Relaxed surfaces of YbSr3O4 (Pm-3m)

Miller indices refer to the conventional cell with roughly a = 5.1 Å. A slab's termination, or an adsorbate's site, needn't be the most stable one. Unless it was free, the lattice is the bulk crystal's, which may come from another functional.

A (100) slab (12 O, 9 Sr and 3 Yb atoms), relaxed in r2SCAN with the first 8 atoms held:
24
Lattice="5.0761 0 0 0 5.0761 0 0 0 28.0903" pbc="T T F"
O 0 0 12.776
Sr 2.538 0 12.776
Sr 0 2.538 12.776
O 2.538 2.538 12.776
Yb 0 0 15.314
O 2.538 0 15.314
O 0 2.538 15.314
Sr 2.538 2.538 15.314
Sr 2.538 0 7.646
Sr 0 2.538 7.646
O 2.538 2.538 7.749
O 0 0 7.997
Yb 0 0 10.218
O 2.538 0 10.222
O 0 2.538 10.222
Sr 2.538 2.538 10.208
O 0 0 17.872
Sr 2.538 0 17.864
Sr 0 2.538 17.864
O 2.538 2.538 17.891
Yb 0 0 20.236
O 2.538 0 20.315
O 0 2.538 20.315
Sr 2.538 2.538 20.537

A (310) slab (28 O, 21 Sr and 7 Yb atoms), relaxed in r2SCAN with the first 20 atoms held:
56
Lattice="5.0761 0 0 0 16.0521 0 0 0 26.6365" pbc="T T F"
Sr 0 4.816 11.713
O 2.538 4.816 11.713
Yb 0 12.842 11.713
O 2.538 12.842 11.713
O 0 2.408 12.516
Sr 2.538 2.408 12.516
O 0 10.434 12.516
Sr 2.538 10.434 12.516
Sr 0 0 13.318
O 2.538 0 13.318
Yb 0 8.026 13.318
O 2.538 8.026 13.318
O 0 5.618 14.121
Sr 2.538 5.618 14.121
O 0 13.644 14.121
Sr 2.538 13.644 14.121
Yb 0 3.21 14.923
O 2.538 3.21 14.923
Sr 0 11.236 14.923
O 2.538 11.236 14.923
Sr 2.538 0.594 7.674
O 0 0.663 8.046
Sr 0 14.35 8.492
O 2.538 14.447 8.548
O 2.538 6.215 8.625
Yb 0 6.161 8.654
Sr 2.538 3.983 9.284
Sr 2.538 12.028 9.28
O 0 4.034 9.379
O 0 12.116 9.611
O 2.538 1.582 9.994
Yb 0 1.655 9.971
Sr 0 9.703 10.04
O 2.538 9.746 10.184
O 0 7.204 10.718
Sr 2.538 7.309 10.755
Sr 2.538 15.241 10.919
O 0 15.115 10.968
O 0 8.818 15.631
Sr 2.538 8.821 15.693
O 0 0.649 15.885
Sr 2.538 0.726 15.9
Yb 0 14.327 16.339
O 2.538 14.352 16.423
Sr 0 6.387 16.712
O 2.538 6.479 16.749
O 0 3.851 17.036
O 0 12.138 17.224
Sr 2.538 3.99 17.352
Sr 2.538 12.153 17.46
Yb 0 9.734 17.844
O 2.538 9.749 17.979
O 2.538 1.771 18.064
Sr 0 1.702 18.22
O 0 7.784 18.727
Sr 2.538 7.611 19.04

A (210) slab (20 O, 15 Sr and 5 Yb atoms), relaxed in r2SCAN with the first 12 atoms held:
40
Lattice="5.0761 0 0 0 11.3506 0 0 0 26.7506" pbc="T T F"
Yb 0 2.27 12.24
O 2.538 2.27 12.24
O 0 7.945 12.24
Sr 2.538 7.945 12.24
O 0 0 13.375
Sr 2.538 0 13.375
Sr 0 5.675 13.375
O 2.538 5.675 13.375
O 0 3.405 14.51
Sr 2.538 3.405 14.51
Yb 0 9.08 14.51
O 2.538 9.08 14.51
O 2.538 10.933 7.817
Yb 0 10.922 7.894
Sr 2.538 8.733 8.624
Sr 0 3.349 8.707
O 2.538 3.269 8.926
O 0 8.934 8.952
O 0 0.996 9.667
Sr 2.538 1.037 9.767
O 2.538 6.839 10.114
Yb 0 6.908 10.175
Sr 2.538 4.518 10.943
O 0 4.504 10.974
Sr 0 10.219 11.137
O 2.538 10.193 11.173
O 0 6.956 15.544
Sr 2.538 6.811 15.635
Sr 0 1.137 15.762
O 2.538 1.151 15.84
O 0 10.074 16.46
Sr 2.538 10.158 16.773
Yb 0 4.589 16.912
O 2.538 4.583 16.919
O 0 2.581 17.687
O 2.538 7.939 17.86
Sr 0 8.089 17.947
Sr 2.538 2.356 17.972
O 0 5.837 18.718
Sr 2.538 5.906 19.052

A (211) slab (20 O, 15 Sr and 5 Yb atoms), relaxed in r2SCAN with the first 12 atoms held:
40
Lattice="7.1787 0 0 0 8.7921 0 0 0 25.7616" pbc="T T F"
O 1.795 1.465 11.845
O 5.384 1.465 11.845
Sr 1.795 5.861 11.845
Sr 5.384 5.861 11.845
Sr 0 0 12.881
Yb 3.589 0 12.881
O 0 4.396 12.881
O 3.589 4.396 12.881
Sr 1.795 2.931 13.917
Sr 5.384 2.931 13.917
O 1.795 7.327 13.917
O 5.384 7.327 13.917
Sr 5.394 2.695 7.763
O 2.062 6.93 8.08
Sr 0.148 5.805 8.684
O 3.833 1.481 8.84
O 7.032 1.626 9.029
Yb 3.442 5.764 9.089
Sr 1.852 0.164 9.29
O 5.406 4.367 9.638
Sr 5.419 0.003 9.819
O 1.783 4.429 9.9
O 7.143 7.248 10.707
Yb 0.095 2.924 10.765
Sr 3.582 2.875 10.779
O 3.626 7.3 10.842
O 3.626 1.493 14.92
Yb 0.095 5.868 14.996
Sr 3.582 5.917 14.982
O 7.143 1.544 15.054
O 1.783 4.363 15.862
Sr 5.419 8.789 15.942
O 5.406 4.425 16.123
Sr 1.852 8.628 16.472
Yb 3.442 3.029 16.673
O 7.032 7.166 16.733
O 3.833 7.311 16.922
Sr 0.148 2.987 17.078
O 2.062 1.862 17.682
Sr 5.394 6.097 17.998
